Relaxed structures: amorphous SiO2/HfO2 with an oxide layer of 75% Na and 25% La

Each slab has the added oxide between SiO2 below and HfO2 above. Learned potentials melted, quenched and relaxed it. DFT then relaxed only its middle, for up to 12 steps.

A slab (Hf24La2Na6O102Si24), relaxed in r2SCAN:
158
Lattice="10.5 0 0 0 10.5 0 0 0 29" pbc="T T F"
O 7.487 4.775 5.472
O 4.785 4.361 5.581
O 6.222 2.207 5.744
O 2.153 3.563 5.941
O 9.976 4.324 5.905
O 9.567 6.902 5.937
Si 6.265 3.812 6.03
O 0.274 1.742 6.231
Si 8.825 5.439 6.234
O 1.538 8.068 6.157
O 9.984 9.557 6.326
O 6.051 10.086 6.304
O 8.296 1.01 6.397
Si 0.625 3.317 6.475
Si 3.409 4.463 6.464
O 2.889 5.972 6.485
O 4.306 8.141 6.561
Si 6.728 1.001 6.728
Si 10.488 8.053 6.675
Si 9.77 0.587 6.818
Si 2.859 7.511 6.925
Si 5.507 8.925 7.307
O 6.395 3.799 7.65
O 8.242 5.737 7.721
O 6.797 7.999 7.745
O 0.604 3.731 8.029
O 3.838 4.085 7.998
O 0.049 7.833 8.326
O 9.853 0.628 8.425
O 6.477 1.127 8.355
Si 7.15 6.618 8.538
O 2.609 7.785 8.509
O 4.895 9.647 8.625
Si 5.287 4.387 8.66
O 5.663 5.964 8.726
Si 1.276 8.222 9.318
Si 5.549 0.397 9.465
Si 0.947 3.335 9.593
O 1.132 9.779 9.769
Si 10.462 0.409 9.877
O 4.31 1.286 10.057
O 2.504 3.367 10.056
O 5.179 3.728 10.108
O 7.689 6.653 10.059
O 0.514 1.888 10.224
O 0.063 4.452 10.359
Si 3.938 2.801 10.617
O 6.569 0.079 10.686
O 1.265 7.353 10.67
O 9.31 10.421 10.91
Si 7.885 0.411 11.622
Si 7.724 6.207 11.641
O 7.987 2.046 11.71
O 3.734 6.569 11.743
Si 10.35 5.03 11.845
O 9.364 6.295 11.934
Si 2.113 6.787 11.916
O 7.434 4.595 11.994
O 3.925 2.815 12.206
O 1.31 5.465 12.386
O 6.88 7.154 12.544
Si 8.172 3.315 12.699
O 4.731 9.122 12.666
O 9.783 3.801 12.788
Na 9.716 8.706 12.828
Na 1.59 2.685 12.947
O 2.102 0.467 12.973
Si 4.014 7.731 12.969
O 7.754 10.182 13.017
O 2.324 7.887 13.101
La 4.428 0.808 13.305
Na 4.283 4.842 13.5
O 7.745 2.87 14.19
O 4.622 7.075 14.283
La 6.638 8.492 14.447
Si 1.669 10.46 14.426
O 2.203 4.105 14.535
O 8.747 7.72 14.692
O 0.57 9.281 14.684
O 6.066 0.459 15.205
O 0.958 1.267 15.218
Na 10.466 4.112 15.25
O 3.103 10.172 15.226
O 3.808 2.233 15.543
Si 2.985 3.613 15.804
Hf 7.672 1.741 15.899
Na 3.171 7.859 15.881
Hf 10.056 7.969 16.041
O 4.084 4.758 16.306
O 0.239 6.129 16.415
Hf 4.525 0.596 16.672
O 9.06 0.342 16.774
O 8.801 3.131 16.909
O 4.977 9.034 16.856
Hf 0.741 0.56 17.027
O 6.17 2.162 17.078
O 1.855 3.612 17.109
O 1.097 9.079 17.224
O 8.759 8.29 17.532
O 2.587 1.023 17.801
O 2.705 6.738 17.982
Hf 1.068 5.486 18.114
Hf 4.265 5.24 18.177
O 5.546 6.67 18.533
O 5.133 0.37 18.627
O 0.223 1.73 18.599
O 4.242 3.066 18.614
Hf 8.729 9.91 18.676
Hf 5.247 8.663 18.777
Hf 2.109 2.651 18.94
Hf 8.962 2.961 18.864
O 7.859 1.27 19.032
Hf 1.621 8.323 19.043
Hf 5.911 2.123 19.125
O 0.279 6.872 19.179
Na 8.29 6.746 19.27
O 7.158 3.861 19.441
O 0.088 4.14 19.395
O 2.736 4.638 19.393
O 3.435 9.085 19.545
O 7.066 9.189 19.515
O 0.033 9.605 19.538
O 1.786 2.835 21.172
O 5.288 2.832 21.17
O 8.783 2.834 21.169
O 1.79 8.085 21.176
O 5.284 8.083 21.17
O 8.785 8.082 21.173
O 1.786 0.112 21.368
O 5.284 0.111 21.369
O 8.785 0.109 21.366
O 1.786 5.363 21.366
O 5.286 5.36 21.364
O 8.786 5.362 21.367
Hf 0.035 4.25 21.654
Hf 3.535 4.248 21.653
Hf 7.035 4.248 21.653
Hf 0.035 9.499 21.657
Hf 3.534 9.498 21.658
Hf 7.033 9.498 21.654
Hf 1.785 1.585 22.757
Hf 5.285 1.585 22.757
Hf 8.784 1.586 22.754
Hf 1.787 6.834 22.759
Hf 5.286 6.835 22.755
Hf 8.786 6.835 22.758
O 0.032 2.882 23.128
O 3.536 2.88 23.128
O 7.035 2.882 23.131
O 0.034 8.131 23.132
O 3.539 8.13 23.134
O 7.033 8.131 23.129
O 0.035 0.44 23.181
O 3.533 0.439 23.183
O 7.035 0.44 23.179
O 0.036 5.689 23.181
O 3.537 5.687 23.179
O 7.036 5.689 23.179

A slab (Hf24La2Na6O102Si24), relaxed in r2SCAN:
158
Lattice="10.5 0 0 0 10.5 0 0 0 28" pbc="T T F"
O 8.751 1.072 5.001
O 0.899 1.515 5.117
O 9.747 3.645 5.208
O 7.981 8.925 5.278
O 6.188 0.344 5.478
O 3.649 1.097 5.532
O 9.071 6.394 5.485
Si 9.928 2.061 5.588
Si 7.746 10.481 5.718
O 7.373 4.471 5.857
Si 8.949 4.845 5.99
Si 2.13 1.106 6.116
Si 8.864 7.868 6.16
O 10.311 8.581 6.239
Si 5.07 1.144 6.331
O 5.533 2.681 6.497
O 1.906 10.106 6.692
Si 6.373 3.944 7.008
O 9.815 1.931 7.217
O 2.064 2.247 7.249
O 8.029 0.079 7.324
O 5.334 5.141 7.348
Si 0.784 9.171 7.376
O 9.45 4.824 7.547
O 8.181 7.773 7.645
O 4.922 0.519 7.831
O 1.421 7.861 8.061
Si 9.256 0.728 8.156
O 7.304 3.575 8.301
O 10.433 10.126 8.388
O 3.167 4.187 8.498
Si 4.35 5.271 8.617
Si 2.384 2.801 8.713
O 3.718 6.763 8.696
Si 8.523 4.431 8.917
Na 0.699 5.163 8.898
Si 7.935 7.513 9.235
Si 2.393 7.478 9.349
Si 4.731 0.999 9.373
O 3.286 1.696 9.45
O 8.675 1.252 9.504
O 8.285 5.937 9.522
O 1.185 3.057 9.723
O 6.421 7.704 9.816
O 5.202 4.964 9.935
O 5.782 2.021 10.059
O 9.136 3.603 10.12
O 2.634 8.875 10.103
O 8.837 8.514 10.158
O 1.73 6.379 10.296
O 4.782 10.22 10.314
Si 8.908 1.94 10.95
Si 3.671 9.473 11.209
Si 1.139 3.071 11.407
Si 6.062 7.734 11.422
Si 4.967 5.108 11.527
Si 8.586 9.235 11.633
O 8.698 0.339 11.704
O 10.352 2.111 11.714
Si 6.053 2.296 11.651
O 0.743 4.626 11.7
O 7.656 2.575 11.782
O 4.559 8.202 11.765
O 3.491 5.577 11.876
O 6.095 6.203 12.023
Si 1.856 5.83 12.076
O 7.146 8.675 12.143
O 5.36 3.688 12.151
Na 8.738 4.79 12.223
O 2.36 2.538 12.25
O 2.968 10.169 12.446
O 1.304 7.349 12.469
Na 0.694 0.104 12.598
O 5.625 1.218 12.729
O 9.702 8.745 12.678
Si 0.088 7.664 13.542
Na 3.128 8.211 13.643
O 1.949 5.374 13.71
O 9.753 6.316 13.849
Na 7.723 1.455 13.913
La 3.741 1.587 13.977
O 8.818 3.615 14.474
O 0.739 8.473 14.76
O 4.536 3.665 14.976
Hf 10.366 4.661 14.958
Na 6.845 4.84 15.032
O 1.409 3.332 15.271
Hf 2.928 4.77 15.346
O 3.364 8.267 15.745
O 6.005 9.155 15.667
O 6.538 1.862 15.931
O 1.127 5.906 16.241
O 4.002 1.088 16.392
O 10.294 1.583 16.62
O 3.805 5.996 16.643
O 6.522 6.507 16.555
Hf 1.568 7.972 16.589
Hf 4.998 7.781 16.804
Hf 6.123 0.1 16.891
Hf 8.427 2.369 16.976
O 9.837 4.246 16.961
Hf 5.103 2.984 17.079
O 3.072 3.601 17.145
O 8.054 0.226 17.167
O 7.033 3.91 17.209
Hf 1.093 2.954 17.371
O 10.23 7.912 17.47
O 1.845 9.707 17.597
O 4.832 9.455 18.043
Hf 10.43 5.982 18.226
La 10.05 10.229 18.214
Hf 3.359 0.341 18.274
Hf 6.718 5.605 18.315
Hf 3.236 5.298 18.484
O 5.085 1.619 18.586
O 5.032 4.337 18.609
O 1.84 6.965 18.647
O 1.732 1.624 18.725
O 1.332 4.461 18.698
O 8.768 2.107 18.821
O 8.548 6.4 18.782
O 5.078 6.892 18.759
O 3.377 0.508 20.433
O 6.881 0.507 20.433
O 10.375 0.513 20.435
O 3.375 5.756 20.437
O 6.876 5.758 20.435
O 10.383 5.764 20.44
O 3.378 3.034 20.63
O 6.88 3.034 20.629
O 10.378 3.041 20.626
O 3.378 8.283 20.631
O 6.88 8.284 20.63
O 10.38 8.289 20.629
Hf 1.626 1.923 20.915
Hf 5.128 1.921 20.917
Hf 8.63 1.921 20.918
Hf 1.628 7.171 20.924
Hf 5.128 7.17 20.92
Hf 8.63 7.172 20.919
Hf 3.377 4.505 22.02
Hf 6.879 4.505 22.018
Hf 10.379 4.507 22.021
Hf 3.379 9.757 22.017
Hf 6.88 9.757 22.018
Hf 10.379 9.759 22.019
O 5.128 0.549 22.39
O 8.627 0.55 22.393
O 1.627 0.551 22.388
O 1.626 3.357 22.444
O 5.129 3.357 22.443
O 8.63 3.358 22.446
O 1.629 5.8 22.4
O 5.127 5.798 22.393
O 8.626 5.799 22.39
O 1.629 8.611 22.447
O 5.129 8.608 22.444
O 8.63 8.608 22.446

A slab (Hf24La2Na6O102Si24), relaxed in r2SCAN:
158
Lattice="10.5 0 0 0 10.5 0 0 0 29" pbc="T T F"
O 8.5 3.417 5.149
O 6.526 1.433 5.667
Si 7.221 2.867 6.068
O 3.839 0.305 6.237
O 5.876 3.805 6.281
Si 9.366 3.855 6.538
Si 5.399 0.698 6.633
O 9.153 5.465 6.69
O 0.466 3.497 6.758
O 6.089 9.77 6.901
O 1.533 9.385 7.088
Si 2.679 0.043 7.384
O 8.234 2.994 7.42
O 3.312 3.668 7.381
O 7.688 7.738 7.479
O 1.906 1.447 7.616
Si 4.943 3.433 7.592
Si 1.785 3.06 7.683
O 5.182 1.82 7.824
Si 8.811 6.591 7.811
O 10.291 7.312 8.004
Si 6.584 8.789 8.068
Si 1.046 8.331 8.267
O 2.461 7.602 8.71
O 5.242 8.067 8.691
O 3.459 9.999 8.73
O 5.672 4.279 8.771
O 8.081 5.749 9.009
O 7.314 9.8 9.117
O 1.367 3.552 9.18
Si 3.756 8.474 9.262
Na 9.644 2.336 9.367
O 0.505 9.265 9.481
Si 6.895 4.829 9.725
O 3.683 2.964 10.143
O 7.623 3.503 10.357
Si 2.364 3.682 10.525
Si 7.578 9.944 10.726
O 7.934 1.036 10.771
O 3.737 8.666 10.824
O 2.204 5.263 10.948
O 6.31 5.679 10.936
O 0.18 7.089 10.948
Si 0.02 8.71 10.999
O 8.962 9.157 11.147
Na 2.381 0.621 11.151
Na 5.21 1.959 11.196
O 6.224 9.651 11.494
Si 7.998 2.45 11.553
O 1.529 2.808 11.645
O 9.544 2.639 11.834
Si 1.088 6.041 11.832
Si 4.7 9.056 12.134
O 1.023 9.263 12.191
O 4.255 0.245 12.364
O 0.099 4.905 12.447
Si 5.826 6.073 12.447
O 5.411 7.595 12.417
Si 0.315 3.274 12.638
O 6.979 2.487 12.758
O 4.65 5.046 12.885
O 1.688 6.896 13.045
O 4.021 2.626 13.236
O 3.522 8.733 13.322
Si 1.944 8.472 13.421
O 7.028 5.945 13.54
Si 4.128 1.084 13.802
O 0.434 2.83 14.117
Si 4.446 3.968 14.097
Na 9.302 5.854 14.316
O 5.633 0.957 14.442
Si 6.689 2.193 14.4
O 2.948 0.775 14.795
O 5.881 3.549 14.805
O 1.628 8.719 14.968
Si 6.641 6.546 15.07
O 6.699 8.167 15.087
O 8.04 1.882 15.151
O 3.368 4.262 15.244
O 9.606 7.921 15.233
O 5.127 6.145 15.434
Na 4.335 8.348 15.475
O 0.481 5.565 15.864
O 7.806 6.128 16.079
La 1.083 3.57 16.202
Hf 0.663 7.458 16.33
Hf 8.126 8.309 16.553
La 2.08 0.167 16.884
Hf 4.141 5.297 17.01
O 6.994 10.047 17.032
O 9.586 9.968 16.957
Hf 8.261 1.142 17.069
O 2.868 6.832 17.16
O 3.979 9.65 17.313
Na 7.911 4.427 17.543
O 9.767 2.639 17.565
O 6.828 2.341 17.709
O 2.893 3.798 17.778
O 1.413 8.751 17.812
O 9.696 7.484 17.884
O 5.832 5.075 18.053
O 6.615 7.764 18.131
Hf 5.541 9.547 18.426
Hf 10.075 9.564 18.948
O 0.799 0.684 19.016
O 8.682 0.609 19.132
Hf 2.604 7.547 19.178
O 3.931 5.92 19.317
O 1.291 5.932 19.416
O 5.494 0.61 19.522
Hf 6.119 6.445 19.484
Hf 9.953 2.15 19.568
Hf 6.265 2.369 19.594
O 8.019 5.76 19.645
Hf 2.754 4.307 19.684
Hf 9.732 6.665 19.777
O 4.58 8.298 19.856
O 8.658 8.445 20.034
O 8.145 3.071 20.116
O 1.041 3.334 20.106
O 4.582 3.386 20.104
O 0.942 8.403 20.138
O 2.869 1.906 21.742
O 6.366 1.909 21.744
O 9.872 1.913 21.74
O 2.871 7.157 21.733
O 6.37 7.161 21.737
O 9.87 7.163 21.741
O 2.87 4.431 21.929
O 6.372 4.436 21.932
O 9.869 4.44 21.938
O 2.872 9.684 21.935
O 6.372 9.689 21.93
O 9.872 9.689 21.927
Hf 1.117 3.321 22.224
Hf 4.62 3.317 22.223
Hf 8.121 3.323 22.225
Hf 1.121 8.571 22.219
Hf 4.622 8.571 22.219
Hf 8.122 8.572 22.22
Hf 2.871 0.655 23.326
Hf 6.372 0.654 23.325
Hf 9.872 0.656 23.322
Hf 2.872 5.905 23.317
Hf 6.371 5.907 23.32
Hf 9.871 5.91 23.326
O 1.117 1.948 23.698
O 4.616 1.95 23.702
O 8.123 1.948 23.695
O 1.123 4.759 23.749
O 4.621 4.758 23.743
O 1.123 7.2 23.692
O 4.62 7.199 23.691
O 8.12 7.202 23.693
O 1.119 10.006 23.748
O 4.624 10.008 23.747
O 8.122 10.007 23.748
O 8.118 4.76 23.754

A slab (Hf24La2Na6O102Si24), relaxed in r2SCAN:
158
Lattice="10.5 0 0 0 10.5 0 0 0 28" pbc="T T F"
O 8.848 3.365 5.042
O 1.021 2.878 5.062
O 9.662 0.844 5.193
O 3.728 3.622 5.228
O 1.872 5.429 5.249
O 8.934 8.699 5.189
O 8.555 5.945 5.272
O 5.6 1.878 5.53
O 6.349 4.383 5.524
Si 10.038 2.383 5.582
Si 2.183 3.877 5.657
Si 7.954 4.515 5.788
O 3.03 7.819 5.876
Si 8.817 10.15 5.924
Si 5.149 3.364 5.976
Si 9.135 7.288 5.991
O 4.617 9.996 6.045
O 7.244 10.468 6.041
Si 1.817 6.752 6.204
O 0.26 7.228 6.169
Si 5.798 0.552 6.421
Si 4.233 8.568 6.711
O 5.679 7.827 6.906
O 10.024 2.492 7.21
O 2.139 3.711 7.278
O 8.223 7.359 7.35
O 8.171 4.303 7.404
O 9.385 9.998 7.425
O 4.959 3.397 7.603
O 2.187 6.271 7.715
O 5.723 0.973 8.003
Si 6.803 7.678 8.075
Si 9.48 3.697 8.152
O 3.749 8.803 8.225
O 1.15 9.013 8.223
O 3.133 0.852 8.269
O 0.044 4.913 8.254
Si 1.66 4.864 8.311
Si 4.421 1.957 8.435
Si 10.202 9.527 8.707
Si 2.575 9.809 8.742
O 6.912 9.059 8.935
Na 8.072 1.106 9.136
O 6.394 6.501 9.112
O 10.36 0.429 9.598
O 9.117 3.242 9.648
O 2.192 4.383 9.751
O 4.248 2.59 9.888
O 10.074 8.67 10.125
O 2.123 9.841 10.306
Si 6.381 9.274 10.519
Si 2.953 3.246 10.719
Si 6.739 6.385 10.709
O 8.061 5.411 10.779
O 4.847 9.436 10.781
O 7.101 0.2 10.915
Si 0.522 10.003 10.854
Si 8.49 3.852 11.068
Na 10.376 6.516 11.217
O 7.041 7.905 11.223
O 7.289 2.814 11.302
O 2.128 2.083 11.365
O 5.601 5.689 11.576
O 3.568 4.11 11.932
Si 7.007 1.378 12.087
O 9.565 4.026 12.249
La 3.46 0.135 12.347
O 0.555 10.272 12.364
O 1.227 7.383 12.622
Si 4.597 5.074 12.697
O 5.625 1.502 12.868
O 8.241 1.042 13.01
O 3.702 6.282 13.326
Si 2.496 7.449 13.547
Na 2.16 2.84 13.73
O 3.287 8.827 13.695
Na 10.272 8.87 13.834
Si 9.929 3.806 13.873
O 5.299 4.308 13.924
O 0.072 2.328 14.044
O 0.408 4.989 14.322
O 3.659 1.09 14.399
Hf 8.918 1.399 14.807
O 8.642 3.671 14.828
Hf 5.053 2.321 14.877
O 2.076 7.086 15.13
O 9.071 10.017 15.361
O 3.392 3.415 15.556
O 7.083 2.027 15.653
La 4.202 5.996 15.852
Hf 0.494 6.169 15.968
Na 3.508 9.937 16.03
O 9.695 7.553 16.506
O 4.793 1.532 16.912
O 9.586 1.683 16.892
O 4.659 7.925 16.922
Hf 8.147 3.253 17.011
O 7.006 5.032 16.993
O 9.65 4.823 17.055
Hf 8.757 9.714 17.294
O 1.998 1.011 17.476
Hf 3.22 2.736 17.46
O 4.261 4.59 17.534
O 1.562 5.847 17.57
O 7.404 8.271 17.595
Hf 8.301 6.465 17.738
O 7.335 0.323 18.017
Hf 0.39 1.428 18.524
O 6.886 2.991 18.546
Hf 5.74 1.187 18.705
O 1.641 3.192 18.662
Hf 5.558 8.067 18.67
Hf 0.363 4.701 18.785
Hf 5.731 4.713 18.795
O 10.008 10.092 18.829
Na 1.893 7.834 19.012
O 9.61 3.07 19.114
O 6.87 6.399 19.127
O 4.415 2.815 19.241
O 9.666 6.358 19.206
O 4.73 9.928 19.16
O 4.368 6.533 19.276
O 0.422 1.218 20.841
O 0.423 4.713 20.844
O 0.423 8.219 20.842
O 5.675 1.221 20.86
O 5.673 4.719 20.859
O 5.676 8.215 20.859
O 3.147 1.217 21.047
O 8.394 1.214 21.044
O 3.149 4.713 21.05
O 8.394 4.716 21.038
O 3.15 8.218 21.049
O 8.395 8.214 21.035
Hf 4.265 2.965 21.345
Hf 9.512 2.966 21.322
Hf 4.266 6.466 21.343
Hf 9.513 6.465 21.322
Hf 4.264 9.968 21.342
Hf 9.511 9.964 21.321
Hf 1.671 1.215 22.43
Hf 6.93 1.213 22.442
Hf 1.675 4.712 22.432
Hf 6.931 4.715 22.439
Hf 1.674 8.216 22.43
Hf 6.932 8.212 22.437
O 0.38 2.964 22.797
O 5.636 2.969 22.819
O 0.381 6.466 22.797
O 5.635 6.466 22.819
O 0.379 9.97 22.796
O 5.635 9.968 22.814
O 2.822 2.962 22.867
O 8.079 2.966 22.855
O 2.821 6.465 22.859
O 8.079 6.465 22.853
O 2.82 9.965 22.863
O 8.078 9.959 22.855

A slab (Hf24La2Na6O102Si24), relaxed in r2SCAN:
158
Lattice="10.5 0 0 0 10.5 0 0 0 29" pbc="T T F"
O 0.058 4.29 5.421
O 0.013 8.662 5.413
O 9.067 2.102 5.53
O 8.322 10.027 5.492
O 1.52 6.485 5.664
O 8.272 7.332 5.687
O 6.614 1.457 5.811
O 2.605 4.09 5.786
O 2.578 8.879 5.753
O 8.034 4.657 5.883
Si 9.26 3.594 6.09
Si 1.286 8.006 6.142
Si 9.034 8.709 6.063
Si 8.101 0.973 6.166
Si 1.323 4.971 6.161
O 4.821 10.1 6.176
O 4.25 2.17 6.27
O 4.728 7.453 6.307
O 4.949 4.838 6.609
Si 3.943 8.838 6.603
Si 5.319 1.043 6.666
Si 3.852 3.66 6.699
Si 8.076 6.075 6.691
Si 5.199 6.271 7.313
O 6.773 6.34 7.574
O 9.481 3.463 7.707
O 9.126 8.83 7.687
O 8.233 0.871 7.789
O 1.112 4.947 7.789
O 9.29 6.03 7.772
O 1.049 8.034 7.754
O 3.565 8.89 8.182
O 5.707 0.946 8.257
O 3.523 3.583 8.259
Si 10.117 4.784 8.411
Si 10.39 8.672 8.69
O 4.507 6.543 8.761
Si 7.152 0.854 9.008
O 1.491 1.993 9.036
O 0.319 10.107 9.315
Si 3.781 7.854 9.391
Si 2.803 2.901 9.496
O 7.539 2.302 9.777
O 9.72 4.323 9.921
O 9.994 7.666 9.883
Si 0.695 0.996 10.036
O 7.237 10.168 10.106
O 2.496 7.392 10.248
O 3.772 1.838 10.29
O 4.729 8.697 10.384
Si 8.854 2.999 10.523
O 9.912 1.753 10.636
O 2.499 4.052 10.569
O 1.681 0.643 11.321
Si 9.74 7.643 11.49
Si 3.131 1.348 11.713
Si 7.494 9.88 11.725
O 8.336 3.561 11.935
Na 6.367 5.961 11.916
Si 2.257 7.231 11.87
O 8.88 9 11.862
Si 4.609 9.14 11.936
O 8.96 6.381 12.027
Si 3.158 4.277 12.101
O 0.758 7.856 12.141
O 4.133 0.176 12.234
Na 6.124 2.574 12.341
O 4.712 4.529 12.275
O 2.301 5.703 12.332
O 6.197 8.974 12.355
O 3.45 8.161 12.548
O 7.605 0.702 12.561
O 2.894 2.659 12.642
Na 0.556 9.973 12.942
Hf 8.85 4.83 13.462
O 7.141 5.453 14.072
O 0.125 5.453 14.273
O 5.698 2.089 14.516
O 2.83 4.772 14.668
O 10.451 0.317 14.786
La 8.16 1.077 14.848
O 9.079 3.302 14.782
Na 6.814 7.707 14.767
Si 1.58 5.731 14.991
O 1.852 7.332 15.015
La 5.061 4.672 15.328
O 4.722 7.316 15.34
O 3.01 0.095 15.417
O 8.216 9.166 15.721
Na 10.068 7.723 15.912
Hf 4.833 1.16 15.992
Hf 1.192 0.375 16.212
Hf 3.313 8.239 16.203
Hf 9.931 3.915 16.52
O 6.655 0.563 16.589
O 1.087 5.341 16.552
O 0.884 2.199 16.922
O 4.657 2.826 16.907
O 8.83 5.588 16.86
O 1.273 9.064 17.154
O 4.375 9.646 17.395
O 8.851 2.626 17.5
O 3.175 6.653 17.568
Hf 7.909 9.636 17.577
O 6.014 5.667 17.692
O 9.681 0.133 17.911
Na 6.747 2.52 18.236
O 9.235 8.012 18.199
Hf 7.905 6.317 18.393
O 6.681 8.1 18.404
Hf 1.445 5.681 18.509
O 0.246 4.071 18.621
Hf 10.352 1.986 18.787
Hf 4.569 6.141 18.936
Hf 0.284 9.137 18.961
Hf 5.249 9.447 19.144
O 6.854 0.299 19.173
O 1.313 0.362 19.347
O 7.675 4.573 19.404
O 3.039 4.82 19.429
O 1.378 7.514 19.425
O 4.197 7.821 19.87
O 9.025 1.792 20.378
O 1.033 2.385 20.606
O 4.129 10.357 20.576
O 0.811 5.553 20.741
O 8.999 6.636 20.795
O 5.582 5.851 20.911
O 9.171 9.467 20.851
O 6.486 9.225 20.993
Hf 2.375 0.674 21.192
Hf 2.09 4.019 21.157
Hf 7.074 4.332 21.178
Hf 7.516 0.571 21.26
O 6.379 2.41 21.333
Hf 1.982 7.281 21.414
O 1.524 9.25 21.529
O 3.402 2.57 21.684
Hf 7.653 7.754 21.94
Hf 10.073 2.255 22.103
O 8.707 3.751 22.224
O 3.018 5.476 22.163
Hf 9.862 5.563 22.32
Hf 4.861 9.39 22.395
O 7.584 5.826 22.626
O 3.565 7.804 22.622
Hf 10.246 9.534 22.561
O 0.894 0.806 22.713
O 0.67 3.944 22.745
Hf 4.872 6.064 22.726
O 8.896 0.712 22.768
Hf 4.988 2.161 22.766
O 0.445 7.223 22.806
O 3.667 0.453 22.925
O 6.18 0.471 22.886
O 5.319 4.111 23.241
O 5.95 7.776 23.159
O 8.712 8.512 23.333

A slab (Hf24La2Na6O102Si24), relaxed in r2SCAN:
158
Lattice="10.5 0 0 0 10.5 0 0 0 28" pbc="T T F"
O 4.976 3.59 5.001
O 7.311 4.863 5.052
O 5.118 6.359 5.061
O 6.064 8.851 5.113
O 5.819 0.955 5.202
O 8.28 0.032 5.333
O 8.697 2.614 5.307
O 0.345 1.408 5.379
O 3.318 1.573 5.479
Si 5.746 4.946 5.517
O 3.46 8.271 5.716
Si 6.719 10.214 5.738
Si 4.845 2.131 5.753
O 9.864 5.05 5.81
Si 5.002 7.804 5.791
Si 9.296 1.217 5.883
Si 8.514 4.124 5.864
Si 1.825 1.175 6.057
O 1.703 10.051 6.062
O 1.164 7.209 6.268
Si 2.095 8.552 6.543
Si 0.31 5.913 6.842
O 5.679 4.941 7.15
O 1.847 2.175 7.345
O 5.481 2.404 7.263
O 7.958 3.794 7.361
O 5.318 7.782 7.391
O 6.62 9.999 7.375
O 9.252 0.925 7.512
O 1.253 4.799 7.574
Si 6.4 3.652 7.834
O 9.771 6.56 7.867
O 2.117 8.838 8.141
Si 1.799 3.466 8.323
Si 5.643 9.071 8.324
O 8.858 8.914 8.541
O 4.357 10.012 8.642
Si 9.08 0.004 8.796
O 3.271 4.078 8.849
Na 4.512 6.052 8.902
Si 9.555 7.588 9.145
O 6.284 3.571 9.443
Si 3.176 9.04 9.383
O 7.838 0.621 9.615
O 6.339 8.368 9.565
O 10.413 0.133 9.697
O 1.425 3.046 9.877
O 3.732 7.716 9.977
O 0.358 8.041 10.016
O 8.479 7.125 10.275
Si 2.88 3.73 10.447
O 2.289 9.888 10.464
Si 0.724 9.552 10.589
O 4.141 2.811 10.924
Si 5.748 3.044 10.919
Si 7.194 7.978 10.853
Si 7.576 0.542 11.205
O 6.385 1.63 11.421
O 2.543 4.861 11.48
O 7.37 9.447 11.58
O 6.139 4.267 11.899
O 6.539 6.929 11.882
O 8.873 1.022 12.04
O 0.275 9.648 12.135
Na 10.379 3.066 12.601
Si 6.76 5.524 12.722
O 8.353 5.254 12.957
Si 9.808 0.085 13.075
La 2.158 6.247 13.295
O 0.054 1.179 13.982
O 0.235 4.955 14.013
O 8.847 9.713 14.003
O 6.079 5.782 14.132
Si 9.204 5.294 14.38
Na 7.196 8.133 14.544
O 3.805 7.526 14.557
O 3.177 4.894 14.709
O 9.143 6.866 14.929
O 3.56 10.216 15.09
Na 1.918 1.288 15.312
O 8.524 4.288 15.436
O 1.157 7.743 15.355
O 6.71 1.909 15.603
Hf 4.622 5.912 15.563
La 8.817 0.594 15.865
Hf 5.123 0.529 15.967
Si 10.21 7.433 16.042
Hf 2.963 8.467 16.11
O 6.733 9.756 16.153
Na 1.624 4.932 16.375
Hf 7.207 3.495 16.772
O 6.038 7.172 16.843
O 9.667 8.806 16.752
O 4.092 1.857 16.922
O 5.538 4.619 16.892
O 3.382 6.713 17.042
O 0.457 0.949 17.123
O 10.322 6.254 17.162
O 4.506 9.54 17.402
O 8.911 2.493 17.735
Hf 6.525 8.802 17.968
O 1.85 9.119 17.988
O 2.327 3.545 18.175
O 6.402 2.389 18.375
O 7.679 4.869 18.378
O 8.068 10.306 18.41
Hf 0.773 2.346 18.547
Hf 5.97 5.962 18.535
Hf 10.408 9.566 18.482
Hf 4.12 2.586 18.755
O 7.649 7.336 18.819
Hf 9.279 6.001 18.91
O 2.402 1.133 19.128
Na 2.533 5.759 19.124
Hf 3.415 9.917 19.081
Hf 8 1.647 19.223
O 10.358 4.275 19.412
O 4.895 4.404 19.449
O 10.309 7.799 19.437
O 5.127 7.867 19.367
O 4.941 0.704 19.485
O 10.165 0.852 19.534
O 3.7 2.534 21.084
O 8.951 2.53 21.083
O 3.702 6.027 21.078
O 8.95 6.031 21.078
O 3.7 9.543 21.076
O 8.948 9.542 21.074
O 0.975 2.532 21.282
O 6.226 2.528 21.272
O 0.972 6.029 21.275
O 6.224 6.025 21.279
O 0.973 9.533 21.272
O 6.222 9.528 21.276
Hf 5.107 0.779 21.564
Hf 10.357 0.782 21.567
Hf 5.107 4.275 21.569
Hf 10.359 4.278 21.57
Hf 5.113 7.777 21.566
Hf 10.36 7.782 21.562
Hf 2.444 2.53 22.669
Hf 7.69 2.526 22.665
Hf 2.445 6.029 22.661
Hf 7.695 6.026 22.664
Hf 2.444 9.533 22.659
Hf 7.695 9.53 22.661
O 3.733 0.782 23.038
O 8.982 0.778 23.039
O 3.735 4.28 23.042
O 8.983 4.281 23.038
O 3.737 7.782 23.031
O 8.987 7.783 23.031
O 1.291 0.779 23.093
O 6.54 0.779 23.09
O 1.294 4.283 23.096
O 6.543 4.274 23.094
O 1.298 7.781 23.084
O 6.548 7.777 23.09
